Relaxed surfaces of Al4O21Be15 (Cm)

Miller indices refer to the conventional cell with roughly a = 4.7 Å, b = 8.1 Å, c = 15.5 Å, beta = 95.8°. A slab's termination, or an adsorbate's site, needn't be the most stable one. Unless it was free, the lattice is the bulk crystal's, which may come from another functional.

A (010) slab (12 Al, 45 Be and 63 O atoms), relaxed in r2SCAN:
120
Lattice="4.7054 0 0 1.5682 15.4298 0 0 0 24.9115" pbc="T T F"
O 5.315 14.42 6.8
O 0.879 1.019 7.031
Al 2.371 0.119 7.088
O 0.757 5.778 7.099
O 3.93 7.908 7.121
O 5.436 10.062 7.106
O 3.886 12.196 7.052
O 4.063 3.465 7.223
Be 5.218 12.915 7.172
Be 0.633 4.295 7.293
Be 4.077 6.408 7.297
Be 5.307 8.56 7.298
Be 4.056 10.707 7.271
Al 1.577 15.205 8.168
O 3.313 1.021 8.307
Al 4.845 2.259 8.331
Be 1.55 10.647 8.347
O 1.507 12.333 8.325
Be 3.099 12.773 8.324
O 3.176 14.4 8.292
O 1.534 3.576 8.422
Be 3.12 4.046 8.378
O 3.132 5.741 8.392
Be 1.591 6.285 8.381
O 1.559 7.935 8.414
Be 3.104 8.46 8.378
O 3.103 10.112 8.402
O 0.784 1.023 9.598
Al 2.384 0.127 9.722
O 4.008 3.558 9.72
O 3.888 12.279 9.733
O 5.481 14.461 9.7
O 0.807 5.758 9.786
Be 3.936 6.276 9.777
O 3.915 7.937 9.768
Be 5.48 8.466 9.787
O 5.474 10.123 9.758
Be 3.903 10.639 9.777
Be 5.447 12.832 9.758
Be 0.838 4.094 9.854
Be 3.207 4.1 11.038
O 3.13 14.451 11.024
Al 0.03 0.138 11.059
O 3.151 5.756 11.098
Be 1.58 6.281 11.115
O 1.569 7.939 11.117
Be 3.132 8.464 11.111
O 3.12 10.12 11.112
Be 1.551 10.647 11.101
O 1.548 12.29 11.085
Be 3.108 12.821 11.066
O 3.114 1.034 11.174
O 1.645 3.549 11.192
O 0.923 1.03 12.456
Al 2.384 2.294 12.456
O 3.858 3.551 12.456
Be 0.733 4.097 12.456
O 0.772 5.75 12.456
Be 3.924 6.282 12.456
O 3.919 7.937 12.456
Be 5.481 8.471 12.456
O 5.47 10.126 12.456
Be 3.907 10.664 12.456
O 3.904 12.328 12.456
Be 5.506 12.825 12.456
O 5.571 14.452 12.456
Al 3.941 15.217 12.456
O 3.114 1.034 13.737
O 1.645 3.549 13.72
O 3.151 5.756 13.814
Be 1.58 6.281 13.797
O 1.569 7.939 13.795
Be 3.132 8.464 13.801
O 3.12 10.12 13.799
Be 1.551 10.647 13.811
O 1.548 12.29 13.826
Be 3.108 12.821 13.846
Al 0.03 0.138 13.853
Be 3.207 4.1 13.874
O 3.13 14.451 13.888
Be 0.838 4.094 15.057
O 0.807 5.758 15.126
Be 3.936 6.276 15.135
O 3.915 7.937 15.143
Be 5.48 8.466 15.124
Be 3.903 10.639 15.135
Al 2.384 0.127 15.19
O 4.008 3.558 15.192
O 5.474 10.123 15.154
O 3.888 12.279 15.179
Be 5.447 12.832 15.154
O 5.481 14.461 15.212
O 0.784 1.023 15.313
O 1.534 3.576 16.49
Be 3.12 4.046 16.534
O 3.132 5.741 16.519
Be 1.591 6.285 16.53
O 1.559 7.935 16.497
Be 3.104 8.46 16.533
O 3.103 10.112 16.51
O 3.313 1.021 16.605
Al 4.845 2.259 16.58
Be 1.55 10.647 16.565
O 1.507 12.333 16.587
Be 3.099 12.773 16.588
O 3.176 14.4 16.619
Al 1.577 15.205 16.743
Be 0.633 4.295 17.619
Be 4.077 6.408 17.614
Be 5.307 8.56 17.614
Be 4.056 10.707 17.641
O 4.063 3.465 17.688
Be 5.218 12.915 17.74
Al 2.371 0.119 17.824
O 0.757 5.778 17.812
O 3.93 7.908 17.79
O 5.436 10.062 17.805
O 0.879 1.019 17.88
O 3.886 12.196 17.86
O 5.315 14.42 18.111

A (130) slab (20 Al, 75 Be and 105 O atoms), relaxed in r2SCAN with the first 71 atoms held:
200
Lattice="8.1499 0 0 1.3581 15.4497 0 0 0 25.6924" pbc="T T F"
Be 2.712 8.892 10.715
Be 5.433 8.892 10.723
Be 8.154 8.893 10.715
O 2.637 11.614 10.81
O 8.229 11.614 10.81
O 5.433 11.607 10.948
O 4.075 0.7 11.027
O 1.41 0.695 11.116
O 6.74 0.695 11.116
Be 4.075 2.332 11.142
Be 1.382 2.33 11.183
Be 6.768 2.33 11.183
O 1.355 5.033 11.306
O 4.074 5.033 11.31
O 6.795 5.033 11.305
Be 1.357 6.677 11.39
Be 4.074 6.677 11.392
Be 6.794 6.677 11.389
O 1.358 9.381 11.547
O 4.059 9.382 11.518
O 6.807 9.382 11.519
Be 4.012 11.028 11.575
Be 6.854 11.028 11.576
Be 1.358 11.022 11.683
O 1.358 14.09 11.659
O 4.168 14.082 11.821
O 6.698 14.082 11.821
Al 5.433 12.801 12.487
Al 2.716 14.954 12.596
Al 8.15 14.954 12.596
Al 5.433 15.302 12.614
O 4.075 2.75 12.761
O 1.358 2.792 12.764
O 6.791 2.792 12.763
Be 1.358 4.429 12.847
Be 4.075 4.41 12.846
Be 6.791 4.429 12.847
O 1.358 7.127 12.987
O 4.077 7.13 12.982
O 6.789 7.127 12.982
Be 1.358 8.772 13.073
Be 4.079 8.774 13.065
Be 6.787 8.773 13.065
O 4.154 11.494 13.16
O 6.712 11.495 13.16
O 1.358 11.488 13.298
O 8.15 0.581 13.377
O 2.665 0.576 13.466
O 5.485 0.576 13.466
Be 2.693 2.211 13.533
Be 5.457 2.211 13.533
Be 8.15 2.213 13.492
O 2.72 4.914 13.655
O 5.43 4.914 13.655
O 8.149 4.913 13.66
Be 2.719 6.558 13.739
Be 5.431 6.558 13.74
Be 8.149 6.558 13.742
O 2.733 9.263 13.868
O 5.433 9.261 13.896
O 8.134 9.263 13.868
Be 2.779 10.908 13.925
Be 8.087 10.908 13.925
Be 5.433 10.903 14.033
O 5.433 13.97 14.009
O 2.623 13.962 14.17
O 8.243 13.962 14.171
Al 1.358 12.682 14.837
Al 4.075 14.834 14.946
Al 6.791 14.834 14.946
Al 1.358 15.182 14.964
O 1.358 14.503 6.715
O 4.219 14.135 7.109
O 6.648 14.135 7.109
Al 2.707 14.848 7.702
Al 8.159 14.849 7.702
Al 5.433 15.298 7.768
Al 5.433 12.912 7.913
O 1.361 3.046 8.049
O 6.789 3.046 8.049
O 4.075 2.997 8.116
Be 8.15 2.321 8.309
Be 1.352 4.483 8.439
Be 4.074 4.456 8.441
Be 6.798 4.483 8.44
O 1.358 7.376 8.395
O 4.078 7.369 8.389
O 6.789 7.365 8.392
O 2.674 0.75 8.521
O 5.476 0.75 8.521
O 8.149 0.792 8.53
O 4.201 11.694 8.514
O 6.665 11.695 8.514
Be 2.688 2.36 8.579
Be 5.461 2.36 8.58
Be 6.792 8.847 8.642
Be 1.358 8.865 8.63
Be 4.074 8.85 8.641
O 1.358 11.821 8.664
O 2.719 5.126 8.954
O 5.43 5.124 8.956
O 8.151 5.127 8.965
Be 2.717 6.791 8.957
Be 5.432 6.786 8.963
Be 8.151 6.79 8.967
Be 2.778 11.246 9.047
Be 8.088 11.246 9.046
O 2.724 9.499 9.132
O 8.142 9.499 9.132
O 5.434 9.457 9.211
Be 5.433 11.125 9.31
O 5.433 14.207 9.369
O 2.618 14.208 9.462
O 8.248 14.208 9.462
Al 8.15 0.023 10.131
Al 1.358 12.895 10.121
Al 4.062 15.105 10.155
Al 6.804 15.105 10.155
O 2.716 2.901 10.468
O 5.434 2.901 10.468
Be 2.713 4.498 10.53
Be 5.437 4.498 10.531
Be 8.15 4.461 10.548
O 8.15 2.886 10.566
O 2.715 7.25 10.692
O 5.433 7.245 10.702
O 8.152 7.254 10.692
O 8.15 2.622 15.155
O 2.72 2.664 15.156
O 5.429 2.663 15.156
Be 2.718 4.334 15.172
Be 5.431 4.332 15.171
Be 8.151 4.321 15.17
O 2.715 7.002 15.353
O 5.434 7.005 15.361
O 8.151 7.004 15.354
Be 2.705 8.655 15.382
Be 5.434 8.654 15.394
Be 8.161 8.655 15.382
O 2.646 11.4 15.52
O 8.22 11.401 15.519
O 5.433 11.374 15.612
O 4.075 0.43 15.791
Be 1.379 2.123 15.829
Be 4.075 2.096 15.784
Be 6.771 2.124 15.829
O 1.42 0.465 15.862
O 6.73 0.466 15.862
O 1.355 4.788 15.992
O 4.075 4.791 15.991
O 6.795 4.783 15.989
Be 1.357 6.432 16.027
Be 4.072 6.427 16.024
Be 6.796 6.422 16.023
O 1.358 9.133 16.198
O 4.06 9.157 16.183
O 6.806 9.159 16.183
Be 3.979 10.744 16.17
Be 6.887 10.746 16.17
Be 1.358 10.744 16.321
O 1.358 13.908 16.512
O 4.19 13.865 16.804
O 6.676 13.865 16.805
Al 5.433 12.508 16.978
Al 2.715 14.897 17.389
Al 8.152 14.897 17.389
Al 5.433 15.174 17.44
O 1.338 2.504 17.532
O 4.075 2.48 17.524
O 6.812 2.505 17.533
Be 1.348 4.211 17.611
Be 4.075 4.211 17.597
Be 6.803 4.215 17.611
O 1.361 6.915 17.732
O 4.066 6.89 17.709
O 6.798 6.894 17.705
Be 4.058 8.549 17.828
Be 1.36 8.607 17.842
Be 6.807 8.55 17.825
O 4.179 11.328 17.846
O 6.687 11.327 17.846
O 1.358 11.269 17.893
Be 8.15 1.802 17.978
Be 2.69 1.888 18.006
Be 5.461 1.888 18.006
Be 2.71 6.194 18.13
Be 5.433 6.2 18.123
Be 8.157 6.209 18.133
O 8.15 0.265 18.259
O 2.673 0.375 18.307
O 5.477 0.375 18.307
O 2.715 4.691 18.268
O 5.434 4.697 18.265
O 8.152 4.713 18.279
Be 5.433 10.476 18.329
Be 2.712 10.654 18.293
Be 8.154 10.652 18.293
O 5.433 9.018 18.491
O 2.742 9.148 18.471
O 8.125 9.147 18.47

A (110) slab (12 Al, 45 Be and 63 O atoms), relaxed in r2SCAN with the first 43 atoms held:
120
Lattice="4.7054 0 0 0.7841 15.4894 0 0 0 25.9843" pbc="T T F"
O 2.399 11.469 10.812
Be 3.957 10.913 10.906
O 3.867 13.977 11.019
Al 0.784 14.875 11.192
O 1.539 0.492 11.341
Be 1.555 2.125 11.457
O 4.705 2.666 11.481
Be 4.705 4.298 11.624
O 1.57 4.822 11.667
Be 1.57 6.462 11.813
O 4.707 6.99 11.864
Be 4.708 8.63 12.01
O 1.578 9.161 12.036
Be 1.604 10.805 12.135
O 4.751 11.337 12.324
Al 3.137 14.756 12.545
O 3.891 0.382 12.591
O 1.514 13.842 12.558
Be 3.907 2.01 12.763
O 2.353 2.547 12.834
Be 2.353 4.179 12.978
O 3.922 4.702 13.027
Be 3.921 6.342 13.17
O 2.35 6.871 13.214
Be 2.347 8.512 13.359
O 3.902 9.04 13.405
Be 3.849 10.68 13.55
O 2.261 11.225 13.598
Al 0.784 12.49 13.709
O 4.029 13.731 13.818
Al 0.784 14.985 13.929
O 1.628 0.258 13.996
Be 1.596 1.888 14.139
O 4.705 2.386 14.183
Be 4.705 4.042 14.329
O 1.565 4.583 14.377
Be 1.567 6.223 14.522
O 4.707 6.755 14.565
Be 4.708 8.394 14.707
O 1.578 8.92 14.775
O 4.751 11.112 14.871
Be 1.604 10.555 14.965
O 1.514 13.62 15.079
O 1.724 14.456 6.784
O 3.776 0.806 7.115
Al 3.154 15.246 7.163
O 2.358 3.042 7.479
Be 3.68 2.263 7.562
O 3.876 5.206 7.694
Be 2.515 4.508 7.791
O 2.358 7.349 7.894
Be 3.735 6.68 7.997
O 3.88 9.475 8.06
Be 2.495 8.832 8.18
Al 0.852 15.07 8.207
Be 3.743 10.949 8.355
O 2.45 11.738 8.362
O 1.532 0.778 8.509
O 3.939 14.197 8.455
Be 1.498 2.364 8.639
O 4.657 2.867 8.729
Be 4.704 4.504 8.861
O 1.554 5.035 8.975
Be 1.534 6.678 9.081
O 4.692 7.208 9.177
Be 4.716 8.853 9.271
O 1.547 9.386 9.345
Be 1.501 11.078 9.437
O 4.631 11.552 9.56
Al 3.135 12.876 9.594
O 1.703 14.127 9.726
Al 3.143 15.358 9.831
O 3.97 0.629 9.941
Be 3.929 2.215 10.079
O 2.334 2.746 10.152
Be 2.352 4.375 10.283
O 3.915 4.924 10.344
Be 3.907 6.561 10.48
O 2.347 7.1 10.536
Be 2.359 8.75 10.655
O 3.931 9.264 10.747
Al 3.146 14.53 15.213
O 3.895 0.116 15.465
Be 3.903 1.77 15.469
O 2.35 2.31 15.534
Be 2.353 3.951 15.633
O 3.92 4.462 15.721
Be 3.916 6.108 15.824
O 2.346 6.633 15.921
Be 2.352 8.271 16.025
O 3.925 8.801 16.091
Be 3.975 10.429 16.116
O 2.383 10.982 16.302
O 1.531 0.051 16.676
Be 1.539 1.691 16.821
O 3.959 13.493 16.753
Al 0.839 14.414 16.759
O 4.697 2.181 16.901
Be 4.704 3.83 17.057
O 1.554 4.339 17.083
Be 1.541 5.982 17.251
O 4.694 6.51 17.274
Be 4.697 8.144 17.444
O 1.529 8.702 17.485
O 4.608 10.897 17.604
Al 3.009 12.107 17.557
Be 1.453 10.332 17.658
Al 3.179 14.705 17.947
Be 3.775 1.474 17.964
Be 2.505 3.598 18.118
O 1.917 13.492 18.09
O 2.371 2.067 18.167
O 4.712 15.445 18.232
Be 3.73 5.77 18.311
O 3.868 4.254 18.366
Be 2.495 7.938 18.507
O 2.367 6.43 18.555
Be 3.715 10.091 18.663
O 3.859 8.596 18.754
O 2.435 10.912 18.788

A (021) slab (12 Al, 45 Be and 63 O atoms), relaxed in r2SCAN with the first 51 atoms held:
120
Lattice="4.7054 0 0 -0.7845 15.9588 0 0 0 27.1798" pbc="T T F"
Be 3.138 11.652 11.164
Be 1.555 0.242 11.345
O 1.57 11.139 11.299
Al 2.353 5.339 11.428
O 3.921 15.684 11.506
O 0.892 4.135 11.746
Be 1.571 9.546 11.717
O 3.146 9.039 11.873
Be 3.921 14.099 11.924
Al 2.353 2.918 12.068
O 0.786 13.592 12.061
O 3.981 2.177 12.263
O 1.614 6.894 12.34
Be 3.173 7.459 12.338
Be 0.785 12 12.48
O 3.922 11.487 12.617
Be 3.949 0.595 12.681
O 2.353 0.113 12.808
O 3.083 4.458 12.969
Be 3.924 9.895 13.039
O 0.793 9.377 13.154
Be 1.568 14.464 13.233
Al 0 3.602 13.292
O 3.133 13.938 13.372
Be 0.82 7.774 13.53
O 1.539 2.537 13.627
O 3.967 7.281 13.807
Be 3.134 12.346 13.792
O 1.565 11.831 13.928
Be 1.555 0.948 14.017
O 0 0.419 14.132
Be 1.563 10.24 14.349
O 0.73 4.853 14.463
O 3.118 9.728 14.484
Al 2.353 3.949 14.605
Be 3.921 14.793 14.551
O 0.786 14.284 14.682
O 3.891 2.858 14.84
Be 3.065 8.136 14.904
O 1.476 7.608 15.044
Be 0.785 12.693 15.104
O 3.922 12.18 15.239
Be 3.908 1.283 15.285
O 2.353 0.765 15.446
Al 0 6.379 15.368
O 3.245 5.176 15.686
Be 3.924 10.587 15.657
O 0.793 10.079 15.813
Be 1.568 15.14 15.864
Al 0 3.958 16.007
O 3.139 14.633 16.001
O 4.069 0.879 6.85
Be 2.923 15.52 7.454
O 1.645 14.653 7.595
Al 0.193 1.766 8.007
O 3.129 12.546 8.199
Be 1.781 13.273 8.156
O 1.732 1.072 8.33
Be 0.807 15.505 8.634
O 1.597 10.454 8.75
Be 2.969 11.15 8.737
O 3.92 15.061 8.843
O 0.796 3.28 8.892
Be 3.956 13.462 9.214
O 3.098 8.366 9.28
Be 1.723 9.048 9.285
Al 2.29 2.355 9.393
O 0.8 12.927 9.416
O 3.906 1.543 9.596
Be 2.95 6.975 9.828
Be 0.766 11.334 9.792
O 1.66 6.191 9.983
O 3.926 10.801 9.987
Be 3.13 15.862 10.038
O 1.584 15.349 10.225
Be 3.938 9.209 10.353
Al 0.009 2.956 10.54
O 3.071 3.776 10.485
O 0.764 8.679 10.527
Be 1.588 13.778 10.614
O 3.15 13.248 10.767
Be 0.71 7.052 10.901
O 1.518 1.801 10.958
O 3.842 6.577 11.129
Be 0.813 8.504 16.242
O 1.644 3.273 16.335
O 3.968 7.88 16.271
Be 3.136 13.016 16.384
O 1.568 12.519 16.557
Be 1.591 1.626 16.669
O -0.005 1.213 16.793
Be 1.584 10.912 16.949
O 0.698 5.499 16.964
O 3.142 10.379 17.08
Al 2.353 4.778 17.175
Be 3.924 15.482 17.212
O 0.77 14.986 17.333
Be 3.188 8.732 17.462
O 1.587 8.243 17.666
Be 3.743 2.043 17.76
O 3.919 3.645 17.753
Be 0.766 13.359 17.772
O 3.921 12.843 17.879
O 2.392 1.425 18.05
Be 1.734 15.864 18.242
Be 3.917 11.228 18.324
O 2.937 5.896 18.408
O 0.772 10.734 18.444
Al -0.178 5.288 18.554
O 3.1 15.263 18.57
Be 2.966 13.75 18.773
O 3.912 8.607 18.897
Be 0.704 9.153 18.865
O 1.607 13.139 19.127
Al 1.891 7.155 19.17
Be 1.736 11.634 19.34
O 0.786 5.924 19.747
O 3.072 10.976 19.684
Be 2.968 9.449 19.815
O 1.673 8.66 20.094
